Relaxed structures from a DFT study of these cases:
- an O vacancy with added N near the interface of amorphous SiO2 on amorphous InGaZnO4 (model 2)
- an O vacancy near the interface of amorphous SiO2 on amorphous InGaZnO4 (model 2)

They can include metastable forms and reference structures, such as a clean host or a free molecule. Learned potentials proposed many of the starting structures, and made any amorphous part.

A periodic cell (Ga20In20NO149Si35Zn20, charge +3, net moment 2 μB), relaxed in r2SCAN:
245
Lattice="11 0 0 0 11 0 0 0 26.7144" pbc="T T T"
In 0.051 9.076 0.036
Si 5.972 8.456 0.087
O 4.258 8.645 0.109
Zn 9.041 1.166 0.272
O 7.027 1.617 0.279
O 7.296 4.18 0.512
In 8.448 6.03 0.452
Zn 10.663 3.548 0.679
O 6.53 7.084 0.753
O 6.753 9.675 0.806
O 9.772 10.509 0.959
O 9.652 7.769 1.155
Zn 2.708 7.581 1.28
Ga 2.463 10.743 1.295
Zn 6.053 0.494 1.52
O 3.904 6.19 1.726
O 9.472 2.423 1.808
Zn 2.289 2.668 1.755
O 1.568 9.199 1.752
O 4.22 10.926 1.79
O 0.935 4.117 2.078
O 1.52 0.988 2.247
In 8.382 9.24 2.196
O 9.084 5.346 2.278
Zn 10.463 0.757 2.549
Zn 10.606 6.638 2.525
In 7.849 3.435 2.649
In 5.648 6.591 2.679
O 3.547 3.367 2.934
O 1.43 6.882 2.889
O 6.503 1.877 3.205
In 2.759 5.251 3.253
O 7.439 7.615 3.414
Ga 4.505 10.188 3.51
O 8.873 10.807 3.486
O 6.334 10.191 3.65
O 6.702 5.013 3.673
Ga 1.63 8.572 3.679
O 3.525 8.662 3.69
In 0.005 3.604 3.878
Zn 4.724 2.357 4.04
Ga 8.415 5.955 4.025
O 0.052 1.628 4.315
Zn 1.83 0.855 4.406
O 4.388 6.212 4.448
O 3.804 0.58 4.49
Ga 7.283 0.651 4.474
O 9.068 4.042 4.461
O 10.009 6.763 4.496
O 0.879 9.992 4.598
O 1.51 4.64 5.079
Zn 6.899 8.656 5.096
Zn 9.971 10.992 5.191
Ga 5.652 5.094 5.394
O 1.778 7.742 5.54
Ga 3.7 7.685 5.502
O 8.583 1.34 5.633
O 4.498 3.59 5.593
O 5.045 8.992 5.901
O 6.681 6.698 6.042
O 8.349 9.551 6.034
O 6.15 0.936 6.168
Ga 2.707 3.599 6.164
In 0.191 6.332 6.208
O 2.286 1.783 6.252
O 6.97 4.187 6.428
In 4.288 0.04 6.521
In 9.015 3.225 6.482
Ga 1.061 9.456 6.472
O 10.96 10.942 6.918
O 4.028 6.62 7.032
O 9.494 5.291 7.083
O 2.694 9.816 7.221
Zn 7.85 0.385 7.317
Zn 6.125 2.643 7.305
Ga 7.699 5.763 7.325
Ga 0.837 1.461 7.433
O 10.887 3.027 7.441
O 10.841 8.286 7.425
Zn 5.615 7.733 7.47
Ga 9.015 8.81 7.568
O 2.769 4.1 7.912
O 8.012 2.241 8.14
O 1.056 6.066 8.194
O 8.14 7.383 8.329
Ga 2.971 5.954 8.373
O 4.407 0.599 8.556
O 8.351 10.105 8.747
Zn 0.137 4.415 8.812
Zn 3.322 2.483 8.877
O 5.367 3.028 9.017
O 5.414 8.749 9.001
O 1.66 1.393 9.072
O 7.17 5.204 9.06
Ga 0.647 7.793 9.235
In 3.523 9.686 9.162
O 2.567 7.715 9.514
Ga 8.586 2.662 9.832
O 4.162 5.729 9.805
Ga 8.697 6.127 9.805
Ga 5.638 4.612 9.926
O 0.492 9.552 10.004
Zn 9.8 10.528 10.017
O 9.957 1.465 10.119
O 9.473 4.345 10.151
O 10.294 7.047 10.204
In 6.983 8.886 10.322
In 5.23 1.299 10.449
Ga 0.684 1.939 10.513
O 3.639 2.594 10.85
O 1.022 3.787 10.761
O 3.477 10.576 11.033
O 7.331 2.107 11.093
Ga 3.695 7.049 11.126
O 7.864 7.069 11.169
O 6.066 10.582 11.303
O 8.701 9.691 11.498
Ga 2.712 3.892 11.651
In 1.554 10.086 11.721
O 5.873 4.7 11.753
O 5.306 7.84 11.828
Zn 10.549 4.627 11.912
O 0.894 1.069 12.092
O 2.962 5.66 12.219
In 9.641 7.906 12.236
O 2.702 8.24 12.249
In 7.604 0.35 12.434
Zn 6.893 3.342 12.663
In 4.379 9.614 12.741
O 10.776 6.265 12.819
In 6.679 6.367 12.767
Zn 1.448 7.033 13.161
O 0.306 9.023 13.282
O 2.553 3.406 13.423
O 6.154 1.787 13.463
O 8.066 4.682 13.502
O 10.325 3.397 13.56
O 8.958 0.661 13.845
O 8.161 7.528 13.823
O 2.442 10.464 13.77
In 0.948 2.058 13.893
In 3.445 5.071 14.244
O 5.588 10.426 14.177
O 5.266 6.21 14.398
Si 9.164 4.033 14.53
Si 1.139 9.83 14.46
Si 5.597 0.942 14.741
O 0.17 0.05 14.963
O 2.168 6.503 15.082
Si 9.531 10.923 15.125
O 4.154 1.507 15.239
Si 8.178 8.055 15.35
O 9.018 9.421 15.335
O 8.303 2.971 15.409
O 4.03 8.245 15.595
O 1.633 2.428 15.747
O 9.866 4.957 15.687
Si 5.297 7.237 15.688
O 6.615 8.124 15.801
O 1.432 8.916 15.752
O 6.598 1.083 16.022
Si 2.529 7.776 16.038
Si 3.165 2.401 16.124
O 3.86 3.982 16.135
O 9.196 0.719 16.484
Si 7.987 1.784 16.45
O 8.863 7.168 16.505
O 5.063 6.234 16.947
Si 9.438 5.764 17.017
Si 4.657 4.741 17.386
O 2.566 7.562 17.635
O 3.195 1.988 17.684
O 5.952 3.895 17.755
O 8.331 4.99 17.919
O 7.968 2.343 17.969
O 10.657 6.088 18.052
O 0.776 0.815 18.443
Si 7.415 3.771 18.429
O 3.683 4.801 18.66
Si 2.058 1.813 18.794
Si 2.573 7.944 19.196
O 1.39 3.195 19.305
O 9.92 9.829 19.301
O 2.982 9.472 19.541
Si 10.916 0.099 19.598
Si 10.884 6.519 19.587
O 1.097 7.568 19.751
O 2.909 1.117 19.992
O 7.308 3.757 20.045
O 3.622 7.045 20.018
Si 3.803 5.457 20.136
O 9.613 7.383 20.192
O 9.934 1.106 20.435
O 0.121 5.186 20.506
Si 9.277 8.923 20.472
Si 2.58 10.654 20.574
Si 1.26 4.026 20.681
O 0.97 10.565 20.717
O 5.261 5.273 20.757
O 7.723 9.109 20.887
O 2.664 4.754 21.043
Si 6.539 4.468 21.255
Si 9.432 0.622 21.874
O 0.94 2.951 21.861
O 7.568 5.59 21.859
O 7.83 0.507 21.991
O 9.875 9.859 21.99
O 3.211 10.603 22.041
Si 7.219 9.993 22.188
O 5.647 9.916 22.332
O 6.037 3.397 22.35
O 9.41 7.498 22.799
Si 8.573 6.128 22.941
O 10.102 1.469 23.047
Si 4.435 10.72 23.054
Si 0.491 2.323 23.264
O 4.999 1.188 23.414
O 9.557 5.016 23.496
Si 9.48 8.983 23.485
O 7.933 9.472 23.567
Si 5.409 2.733 23.668
O 1.46 1.314 24.097
O 4.032 3.434 24.223
O 0.378 3.521 24.329
O 0.879 6.055 24.341
N 7.559 6.525 24.373
O 3.947 9.957 24.402
Si 10.724 4.946 24.621
O 3.294 7.352 24.618
O 10.399 9.197 24.727
O 6.553 2.962 24.812
Si 4.234 8.56 25.133
O 5.861 8.342 25.157
Si 2.11 6.456 25.324
O 8.151 7.109 25.29
Si 1.307 1.34 25.731
Si 3.532 3.624 25.755
O 2.791 5.061 25.884
O 10.106 4.984 26.128
O 10.874 1.839 26.296
O 2.446 2.471 26.304
O 1.712 10.868 26.303
Si 6.435 3.049 26.437
O 1.466 7.381 26.481
O 4.829 3.333 26.711

A periodic cell (Ga20In20NO149Si35Zn20, charge +3, net moment 2 μB), relaxed in HSE06:
245
Lattice="11 0 0 0 11 0 0 0 26.7144" pbc="T T T"
In 0.051 9.064 0.027
Si 5.985 8.445 0.086
O 4.279 8.638 0.094
Zn 9.048 1.15 0.244
O 7.016 1.608 0.266
In 8.449 6.021 0.441
O 7.301 4.168 0.506
Zn 10.652 3.547 0.681
O 6.543 7.078 0.755
O 6.761 9.658 0.814
O 9.779 10.492 0.938
O 9.658 7.76 1.144
Zn 2.718 7.586 1.271
Ga 2.459 10.752 1.291
Zn 6.041 0.482 1.494
O 1.573 9.202 1.74
O 9.448 2.406 1.777
Zn 2.277 2.688 1.763
O 3.923 6.212 1.753
O 4.215 10.922 1.801
O 0.911 4.119 2.092
O 1.53 0.995 2.245
In 8.401 9.231 2.182
O 9.081 5.342 2.259
Zn 10.459 0.77 2.54
Zn 10.624 6.622 2.51
In 7.862 3.426 2.647
In 5.671 6.589 2.683
O 1.446 6.89 2.887
O 3.529 3.386 2.951
O 6.512 1.889 3.213
In 2.78 5.274 3.267
O 7.451 7.615 3.409
Ga 4.503 10.204 3.523
O 8.874 10.791 3.47
O 6.72 5.018 3.67
Ga 1.642 8.577 3.679
O 3.526 8.681 3.71
O 6.327 10.198 3.668
In 0.032 3.612 3.907
Zn 4.721 2.369 4.041
Ga 8.434 5.947 4
O 0.049 1.637 4.296
Zn 1.827 0.858 4.418
O 9.086 4.033 4.44
O 3.811 0.586 4.517
Ga 7.283 0.652 4.467
O 4.407 6.226 4.453
O 10.025 6.74 4.483
O 0.888 9.991 4.598
O 1.523 4.657 5.078
Zn 6.908 8.658 5.095
Zn 9.972 10.993 5.185
Ga 5.674 5.102 5.388
Ga 3.704 7.694 5.507
O 1.78 7.753 5.541
O 8.58 1.339 5.621
O 4.51 3.615 5.591
O 5.053 8.991 5.915
O 8.36 9.549 6.037
O 6.674 6.692 6.058
O 6.156 0.937 6.182
O 2.267 1.823 6.239
Ga 2.723 3.623 6.164
In 0.192 6.359 6.208
O 6.989 4.187 6.422
In 4.317 0.022 6.535
In 9.007 3.222 6.463
Ga 1.075 9.47 6.473
O 10.983 10.958 6.904
O 4.004 6.648 7.045
O 9.504 5.29 7.06
O 2.706 9.829 7.23
Zn 7.856 0.386 7.314
Zn 6.136 2.653 7.313
Ga 7.713 5.763 7.32
Ga 0.839 1.484 7.427
O 10.858 3.027 7.433
O 10.851 8.305 7.428
Zn 5.605 7.726 7.483
Ga 9.021 8.813 7.571
O 2.78 4.122 7.907
O 8.019 2.248 8.138
O 1.043 6.077 8.191
O 8.16 7.375 8.312
Ga 2.957 5.97 8.383
O 4.401 0.601 8.564
O 8.353 10.102 8.745
Zn 0.072 4.445 8.777
Zn 3.307 2.511 8.893
O 5.368 3.041 9.023
O 5.418 8.759 9.011
O 1.642 1.433 9.072
O 7.154 5.232 9.052
Ga 0.634 7.805 9.246
In 3.529 9.683 9.169
O 2.549 7.724 9.523
Ga 8.583 2.665 9.832
O 4.152 5.748 9.812
Ga 8.673 6.151 9.809
Ga 5.628 4.631 9.925
O 0.472 9.555 10.03
Zn 9.782 10.533 10.03
O 9.946 1.472 10.143
O 9.455 4.359 10.139
O 10.271 7.064 10.203
In 6.96 8.908 10.344
In 5.231 1.317 10.432
Ga 0.671 1.947 10.525
O 1.012 3.782 10.797
O 3.657 2.615 10.861
O 3.453 10.554 11.034
O 7.327 2.115 11.094
Ga 3.676 7.048 11.144
O 7.838 7.09 11.172
O 6.05 10.611 11.295
O 8.669 9.695 11.505
Ga 2.699 3.884 11.674
O 5.895 4.721 11.746
In 1.539 10.088 11.731
O 5.283 7.851 11.844
Zn 10.54 4.63 11.922
O 0.898 1.075 12.101
O 2.964 5.652 12.234
In 9.615 7.915 12.238
O 2.683 8.238 12.258
In 7.583 0.364 12.432
Zn 6.879 3.35 12.669
In 4.35 9.618 12.739
O 10.753 6.284 12.801
In 6.659 6.38 12.773
Zn 1.421 7.045 13.179
O 0.288 9.023 13.284
O 2.543 3.417 13.447
O 6.159 1.784 13.472
O 8.05 4.666 13.546
O 10.311 3.384 13.569
O 8.139 7.525 13.825
O 2.414 10.462 13.771
O 8.901 0.591 13.879
In 0.942 2.065 13.899
O 5.543 10.434 14.167
In 3.425 5.082 14.26
O 5.248 6.21 14.406
Si 1.115 9.831 14.462
Si 9.156 4.007 14.551
Si 5.584 0.94 14.739
O 0.14 0.04 14.968
O 2.157 6.513 15.086
Si 9.508 10.878 15.15
O 4.154 1.531 15.234
O 8.324 2.931 15.433
Si 8.161 8.025 15.361
O 9.041 9.363 15.375
O 4.019 8.246 15.6
O 1.631 2.409 15.748
O 9.872 4.926 15.702
Si 5.281 7.237 15.694
O 6.599 8.123 15.802
O 1.423 8.919 15.751
O 6.581 1.062 16.021
Si 2.518 7.783 16.04
Si 3.159 2.404 16.126
O 3.834 3.992 16.149
O 9.164 0.665 16.51
Si 7.973 1.745 16.461
O 8.803 7.102 16.507
Si 9.439 5.731 17.028
O 5.04 6.239 16.951
Si 4.666 4.738 17.382
O 2.555 7.566 17.633
O 3.199 1.982 17.681
O 5.985 3.906 17.678
O 7.939 2.301 17.98
O 8.379 4.934 17.957
O 10.658 6.106 18.042
O 0.792 0.812 18.448
Si 7.409 3.742 18.418
O 3.748 4.771 18.694
Si 2.074 1.805 18.798
Si 2.58 7.939 19.193
O 1.414 3.186 19.313
O 9.939 9.828 19.302
O 2.993 9.462 19.541
Si 10.934 0.093 19.599
Si 10.893 6.52 19.579
O 1.112 7.556 19.753
O 2.928 1.103 19.986
O 7.238 3.736 20.024
O 3.636 7.041 19.999
Si 3.819 5.459 20.154
O 9.631 7.389 20.191
O 9.955 1.101 20.433
O 0.126 5.18 20.483
Si 9.293 8.926 20.471
Si 2.595 10.644 20.57
Si 1.268 4.029 20.677
O 0.987 10.559 20.715
O 5.255 5.299 20.829
O 7.739 9.116 20.873
O 2.662 4.768 21.042
Si 6.533 4.46 21.259
O 7.605 5.556 21.829
Si 9.45 0.618 21.868
O 0.944 2.967 21.863
O 7.85 0.511 21.976
O 9.883 9.856 21.985
O 3.226 10.596 22.035
Si 7.236 10.002 22.169
O 5.665 9.93 22.306
O 6.051 3.386 22.354
O 9.395 7.501 22.784
Si 8.584 6.119 22.918
O 10.118 1.464 23.038
Si 4.454 10.717 23.041
Si 0.496 2.331 23.261
O 5.006 1.185 23.41
O 9.58 5.031 23.488
Si 9.479 8.979 23.476
O 7.94 9.485 23.552
Si 5.418 2.726 23.667
O 1.47 1.33 24.094
O 4.045 3.429 24.218
O 0.37 3.52 24.328
O 0.899 6.048 24.34
N 7.548 6.492 24.337
O 3.981 9.946 24.386
Si 10.735 4.952 24.618
O 3.316 7.353 24.604
O 10.39 9.175 24.723
O 6.559 2.955 24.81
Si 4.26 8.554 25.121
O 5.884 8.334 25.159
Si 2.132 6.461 25.31
O 8.119 7.055 25.261
Si 1.321 1.358 25.726
Si 3.546 3.631 25.745
O 2.822 5.075 25.871
O 10.111 4.993 26.12
O 10.889 1.843 26.291
O 2.453 2.494 26.299
O 1.735 10.891 26.296
Si 6.439 3.043 26.432
O 1.488 7.39 26.461
O 4.838 3.338 26.702

A periodic cell (Ga20In20NO149Si35Zn20, charge +2, net moment 1 μB), relaxed in HSE06:
245
Lattice="11 0 0 0 11 0 0 0 26.7144" pbc="T T T"
In 0.006 8.991 0.032
Zn 9.033 1.078 0.209
O 6.948 1.471 0.152
In 8.402 5.869 0.306
O 7.254 4.01 0.522
O 6.761 9.463 0.642
Zn 10.649 3.449 0.671
O 6.524 6.902 0.719
Zn 5.847 0.17 0.933
O 9.742 10.441 0.964
O 9.646 7.692 1.143
Zn 2.706 7.539 1.234
Ga 2.396 10.709 1.251
O 9.413 2.331 1.743
O 1.554 9.148 1.72
O 4.177 10.84 1.715
Zn 2.26 2.66 1.75
O 3.919 6.193 1.761
O 0.883 4.08 2.084
O 1.516 0.96 2.228
O 9.025 5.297 2.193
In 8.388 9.183 2.159
Zn 10.621 6.553 2.438
Zn 10.421 0.736 2.543
In 7.859 3.397 2.635
In 5.671 6.573 2.68
O 1.437 6.855 2.885
O 3.481 3.358 2.976
In 2.783 5.263 3.279
O 6.538 1.978 3.354
O 7.44 7.606 3.393
Ga 4.522 10.216 3.474
O 8.866 10.743 3.48
O 6.72 5.026 3.689
Ga 1.643 8.553 3.659
O 3.526 8.697 3.705
O 6.332 10.163 3.666
In 0.049 3.591 3.921
Ga 8.439 5.929 3.941
Zn 4.746 2.386 4.035
O 0.051 1.612 4.288
Ga 7.291 0.642 4.426
Zn 1.831 0.839 4.395
O 9.1 4.019 4.423
O 10.031 6.699 4.444
O 3.815 0.584 4.476
O 4.405 6.227 4.46
O 0.89 9.971 4.585
O 1.526 4.65 5.09
Zn 6.901 8.662 5.09
Zn 9.964 10.955 5.189
Ga 5.69 5.106 5.392
O 1.783 7.747 5.531
Ga 3.711 7.701 5.503
O 8.577 1.298 5.629
O 4.519 3.626 5.6
O 5.052 8.992 5.93
O 8.368 9.52 6.044
O 6.661 6.691 6.091
O 6.15 0.925 6.213
O 2.288 1.811 6.242
Ga 2.735 3.617 6.169
In 0.199 6.362 6.179
In 8.99 3.194 6.431
O 7.005 4.186 6.433
In 4.304 0.034 6.519
Ga 1.085 9.465 6.463
O 10.998 10.953 6.9
O 9.525 5.278 7.076
O 3.987 6.669 7.058
O 2.708 9.834 7.234
Zn 7.836 0.372 7.311
Zn 6.134 2.648 7.313
Ga 7.723 5.758 7.331
Ga 0.847 1.481 7.424
O 10.854 3.015 7.385
O 10.862 8.308 7.429
Zn 5.595 7.734 7.496
Ga 9.031 8.811 7.582
O 2.792 4.125 7.909
O 8.025 2.246 8.142
O 1.042 6.085 8.183
O 8.185 7.366 8.318
Ga 2.952 5.969 8.391
O 4.391 0.615 8.572
Zn 10.963 4.493 8.67
O 8.36 10.102 8.754
Zn 3.305 2.522 8.908
O 5.379 3.057 9.029
O 5.426 8.768 9.028
O 1.63 1.462 9.082
O 7.16 5.243 9.069
In 3.536 9.697 9.176
Ga 0.641 7.819 9.25
O 2.55 7.738 9.537
Ga 8.586 2.681 9.831
O 4.153 5.763 9.825
Ga 8.675 6.174 9.825
Ga 5.632 4.645 9.939
O 0.476 9.571 10.046
Zn 9.789 10.556 10.036
O 9.471 4.377 10.129
O 9.953 1.495 10.158
O 10.278 7.085 10.215
In 5.243 1.339 10.432
In 6.962 8.939 10.366
Ga 0.675 1.984 10.546
O 3.675 2.64 10.871
O 1.031 3.795 10.867
O 3.465 10.567 11.047
O 7.337 2.146 11.106
Ga 3.686 7.072 11.161
O 7.851 7.122 11.186
O 6.064 10.646 11.314
O 8.677 9.731 11.522
Ga 2.722 3.904 11.702
In 1.548 10.114 11.745
O 5.915 4.755 11.758
Zn 10.57 4.664 11.934
O 5.293 7.884 11.863
O 0.913 1.103 12.123
O 2.988 5.676 12.26
In 9.633 7.952 12.25
O 2.694 8.263 12.276
In 7.594 0.399 12.462
Zn 6.914 3.391 12.681
O 10.77 6.322 12.812
In 6.681 6.415 12.793
In 4.36 9.651 12.771
Zn 1.444 7.065 13.204
O 0.296 9.065 13.3
O 6.193 1.836 13.502
O 2.596 3.433 13.474
O 10.337 3.437 13.613
O 8.082 4.718 13.55
O 8.159 7.586 13.838
O 2.43 10.487 13.79
O 8.939 0.678 13.88
In 0.967 2.108 13.921
O 5.589 10.485 14.177
In 3.461 5.104 14.289
O 5.278 6.242 14.42
Si 1.125 9.865 14.482
Si 9.177 4.075 14.583
Si 5.62 0.989 14.768
O 0.158 0.081 14.993
O 2.181 6.534 15.1
O 4.176 1.551 15.246
Si 9.518 10.968 15.17
Si 8.177 8.097 15.373
O 9.009 9.465 15.379
O 8.317 3.023 15.471
O 4.038 8.269 15.602
O 9.887 5.002 15.729
Si 5.305 7.266 15.711
O 1.672 2.465 15.762
O 6.614 8.164 15.813
O 1.438 8.937 15.758
O 6.604 1.139 16.061
Si 3.2 2.439 16.148
Si 2.538 7.807 16.057
O 3.909 4.014 16.169
O 9.187 0.774 16.523
Si 7.985 1.846 16.518
O 8.853 7.194 16.509
O 5.085 6.263 16.963
Si 9.457 5.816 17.057
Si 4.682 4.78 17.435
O 2.591 7.587 17.643
O 3.243 2.021 17.697
O 5.975 3.969 17.867
O 7.954 2.409 18.036
O 8.359 5.036 17.953
O 10.663 6.171 18.082
O 0.841 0.833 18.389
Si 7.445 3.849 18.527
O 3.69 4.852 18.685
Si 2.093 1.827 18.797
Si 2.617 7.965 19.208
O 9.953 9.84 19.174
O 1.437 3.215 19.299
Si 10.93 0.109 19.516
O 3.037 9.491 19.518
Si 10.903 6.574 19.632
O 1.165 7.562 19.776
O 2.951 1.129 19.986
O 3.683 7.082 20.023
O 7.389 3.93 20.149
Si 3.815 5.493 20.167
O 9.979 1.173 20.309
O 9.685 7.462 20.258
O 0.133 5.197 20.486
Si 9.324 9.025 20.457
Si 2.596 10.664 20.545
O 0.997 10.578 20.631
Si 1.273 4.048 20.67
O 5.254 5.282 20.813
O 7.722 9.124 20.784
O 2.658 4.804 21.05
Si 6.501 4.474 21.376
Si 9.45 0.604 21.727
O 7.829 0.582 21.829
O 0.991 2.961 21.841
O 9.83 9.97 21.759
Si 7.269 10.06 22.049
O 3.202 10.586 22.024
O 5.679 9.972 22.167
O 5.929 3.265 22.278
O 7.334 5.529 22.303
O 10.099 1.469 22.919
O 9.175 7.498 22.919
Si 4.472 10.653 22.981
Si 0.485 2.265 23.191
Si 8.483 6.077 23.245
O 4.97 1.105 23.483
O 9.573 4.938 23.471
O 7.857 9.652 23.529
Si 5.358 2.66 23.64
O 1.434 1.243 24.042
Si 9.064 8.712 24.011
O 3.985 3.37 24.19
O 0.396 3.428 24.301
O 0.86 5.97 24.323
O 4.055 9.802 24.302
O 3.243 7.243 24.521
Si 10.73 4.839 24.593
O 6.503 2.951 24.772
O 10.299 9.272 24.807
N 8.028 6.469 24.951
O 5.846 8.016 25.03
Si 4.252 8.391 25.011
Si 2.087 6.377 25.288
O 8.325 7.736 25.254
Si 1.274 1.281 25.666
Si 3.49 3.552 25.715
O 2.789 5.004 25.875
O 10.154 4.871 26.114
O 10.846 1.754 26.256
O 2.393 2.424 26.27
O 1.712 10.828 26.255
Si 6.381 2.947 26.395
O 1.474 7.32 26.445
O 4.777 3.222 26.675
Si 5.993 8.21 26.664
O 4.304 8.511 26.698

A periodic cell (Ga20In20NO149Si35Zn20, charge +1, net moment 2 μB), relaxed in HSE06:
245
Lattice="11 0 0 0 11 0 0 0 26.7144" pbc="T T T"
O 6.96 1.488 0.142
In 0.001 9.025 0.09
O 3.506 9.038 0.121
Zn 9.024 1.134 0.236
In 8.486 5.897 0.291
Zn 10.689 3.504 0.644
O 7.258 4.009 0.567
O 6.7 6.919 0.747
O 6.856 9.509 0.783
Zn 5.883 0.17 0.939
O 9.74 10.506 0.994
Ga 2.538 10.518 1.113
Zn 2.666 7.551 1.236
O 9.669 7.744 1.245
O 3.968 6.243 1.712
O 4.239 0.001 1.784
O 9.481 2.377 1.764
Zn 2.325 2.556 1.762
O 1.433 9.164 1.806
O 0.974 4.049 2.036
O 1.635 0.836 2.163
O 9.12 5.299 2.181
In 8.456 9.233 2.266
Zn 10.693 6.606 2.447
Zn 10.557 0.728 2.46
In 7.898 3.417 2.628
In 5.72 6.638 2.621
O 1.501 6.843 2.94
O 3.524 3.345 2.968
In 2.849 5.256 3.216
O 6.599 2.001 3.386
O 7.474 7.628 3.435
Ga 4.571 10.262 3.474
O 8.935 10.799 3.532
O 6.762 5.064 3.66
Ga 1.658 8.595 3.654
O 3.547 8.753 3.704
O 6.378 10.18 3.726
In 0.078 3.618 3.853
Ga 8.486 5.959 3.904
Zn 4.801 2.398 4.033
O 0.149 1.638 4.221
Zn 1.913 0.83 4.307
Ga 7.355 0.66 4.445
O 9.151 4.051 4.425
O 4.445 6.258 4.422
O 3.873 0.614 4.509
O 10.06 6.739 4.452
O 0.931 10.009 4.622
O 1.547 4.659 5.075
Zn 6.9 8.677 5.117
Zn 10.081 0.085 5.158
Ga 5.727 5.136 5.353
Ga 3.726 7.714 5.469
O 1.802 7.78 5.541
O 8.631 1.338 5.647
O 4.555 3.659 5.588
O 5.047 9.004 5.952
Ga 2.763 3.631 6.141
In 0.247 6.364 6.149
O 6.662 6.713 6.114
O 8.328 9.558 6.093
O 6.186 0.947 6.235
O 2.326 1.827 6.246
In 9.022 3.232 6.427
O 7.04 4.212 6.416
In 4.333 0.049 6.526
Ga 1.105 9.492 6.474
O 0.008 10.98 6.92
O 3.981 6.676 7.035
O 9.551 5.306 7.095
Zn 7.874 0.379 7.298
Zn 6.167 2.673 7.291
Ga 7.74 5.781 7.327
O 2.716 9.875 7.26
Ga 0.886 1.503 7.413
O 10.875 3.027 7.398
O 10.879 8.328 7.438
Zn 5.577 7.738 7.493
Ga 9.053 8.828 7.58
O 2.811 4.129 7.892
O 8.048 2.265 8.141
O 1.06 6.099 8.176
O 8.21 7.386 8.334
Ga 2.966 5.965 8.369
O 4.418 0.621 8.583
Zn 10.96 4.521 8.648
O 8.378 10.109 8.78
Zn 3.33 2.526 8.884
O 5.402 3.068 9.012
O 5.431 8.756 9.039
O 1.655 1.467 9.081
O 7.175 5.258 9.065
Ga 0.653 7.823 9.239
In 3.552 9.706 9.176
O 2.563 7.745 9.541
Ga 8.601 2.694 9.825
O 4.157 5.76 9.814
Ga 8.692 6.186 9.821
Ga 5.644 4.655 9.923
O 0.49 9.573 10.044
Zn 9.818 10.57 10.037
O 9.482 4.389 10.134
O 9.961 1.506 10.171
O 10.305 7.08 10.226
In 7.019 8.965 10.306
In 5.274 1.353 10.415
Ga 0.689 1.989 10.53
O 3.699 2.645 10.857
O 1.04 3.794 10.873
O 7.352 2.155 11.105
Ga 3.677 7.071 11.142
O 3.471 10.565 11.051
O 7.857 7.139 11.176
O 6.085 10.642 11.287
O 8.704 9.738 11.526
Ga 2.736 3.898 11.686
O 5.921 4.753 11.746
In 1.556 10.107 11.741
Zn 10.576 4.673 11.919
O 5.277 7.867 11.865
O 0.916 1.096 12.106
O 2.982 5.671 12.246
In 9.634 7.95 12.248
O 2.685 8.255 12.274
In 7.606 0.4 12.439
Zn 6.911 3.392 12.68
In 4.369 9.634 12.745
O 10.758 6.315 12.831
In 6.667 6.425 12.768
Zn 1.437 7.061 13.193
O 0.294 9.055 13.296
O 6.174 1.826 13.48
O 2.599 3.421 13.458
O 10.333 3.451 13.609
O 8.069 4.722 13.56
O 8.142 7.576 13.828
O 2.429 10.476 13.787
O 8.939 0.667 13.87
In 0.951 2.109 13.886
O 5.576 10.468 14.16
In 3.45 5.099 14.27
O 5.264 6.231 14.409
Si 1.125 9.854 14.476
Si 9.17 4.075 14.582
Si 5.601 0.974 14.741
O 0.153 0.063 14.985
O 2.168 6.519 15.097
O 4.157 1.529 15.232
Si 9.517 10.944 15.153
O 8.313 2.995 15.438
Si 8.157 8.083 15.362
O 9.001 9.443 15.361
O 4.024 8.247 15.622
O 1.637 2.443 15.732
Si 5.291 7.244 15.707
O 9.86 4.983 15.76
O 6.594 8.151 15.805
O 1.43 8.925 15.753
O 6.592 1.113 16.027
Si 3.163 2.411 16.123
O 3.871 3.986 16.14
Si 2.52 7.788 16.06
O 9.176 0.742 16.505
Si 7.977 1.813 16.476
O 8.821 7.18 16.504
O 5.079 6.223 16.948
Si 9.398 5.803 17.077
Si 4.642 4.744 17.406
O 2.55 7.564 17.645
O 3.176 1.975 17.667
O 5.913 3.898 17.835
O 8.268 5.015 17.927
O 7.938 2.373 17.99
O 10.553 6.176 18.151
O 0.772 0.778 18.41
Si 7.39 3.792 18.482
O 3.623 4.831 18.631
Si 2.032 1.78 18.777
Si 2.579 7.936 19.214
O 1.383 3.177 19.269
O 9.903 9.78 19.26
O 3.005 9.458 19.526
Si 10.883 0.061 19.567
Si 10.856 6.553 19.698
O 1.131 7.531 19.783
O 2.912 1.099 19.957
O 3.647 7.039 20.01
O 7.335 3.803 20.097
Si 3.77 5.447 20.123
O 9.937 1.137 20.348
O 9.689 7.432 20.433
O 0.108 5.153 20.5
Si 9.304 9 20.587
Si 2.578 10.642 20.552
Si 1.241 3.996 20.653
O 5.223 5.203 20.714
O 0.979 10.546 20.658
O 7.709 9.066 20.944
O 2.632 4.748 21.016
Si 6.464 4.407 21.301
Si 9.412 0.592 21.785
O 0.974 2.9 21.811
O 9.822 9.978 21.835
O 7.792 0.552 21.895
O 3.217 10.594 22.01
O 7.35 5.498 22.105
Si 7.249 10.033 22.191
O 5.91 3.267 22.285
O 5.659 9.918 22.285
O 10.049 1.509 22.944
Si 4.44 10.656 23.034
Si 0.459 2.27 23.192
Si 8.344 5.937 23.248
O 8.866 7.443 23.264
O 9.612 4.973 23.368
O 4.975 1.118 23.473
Si 5.347 2.667 23.656
O 7.821 9.714 23.692
O 1.391 1.246 24.044
O 3.973 3.378 24.193
O 0.417 3.478 24.254
O 0.885 6.013 24.295
Si 8.862 8.67 24.352
O 3.935 9.924 24.369
Si 10.746 4.892 24.518
O 6.494 2.974 24.784
O 3.163 7.376 24.752
N 7.634 5.673 24.869
O 10.266 9.152 24.882
Si 2.033 6.394 25.376
O 5.542 8.24 25.436
Si 3.974 8.656 25.351
Si 1.222 1.29 25.672
Si 3.468 3.549 25.72
O 8.096 8.024 25.672
O 2.752 4.988 25.878
O 10.129 4.916 26.033
O 10.801 1.839 26.217
O 2.392 2.392 26.253
O 1.548 10.827 26.264
Si 6.379 2.969 26.416
Si 6.715 8.232 26.511
O 1.293 7.159 26.586
O 4.768 3.233 26.676
